Relaxed structures: bilayer SrHI

The layers stand free in vacuum.

One layer alone (2 H, 2 I and 2 Sr atoms), relaxed in r2SCAN+rVV10:
6
Lattice="4.2635 0 0 0 4.2635 0 0 0 29.16" pbc="T T F"
I 0 2.132 15.998
Sr 2.132 0 17.556
H 0 0 18.871
H 2.132 2.132 18.871
Sr 0 2.132 20.186
I 2.132 0 21.745
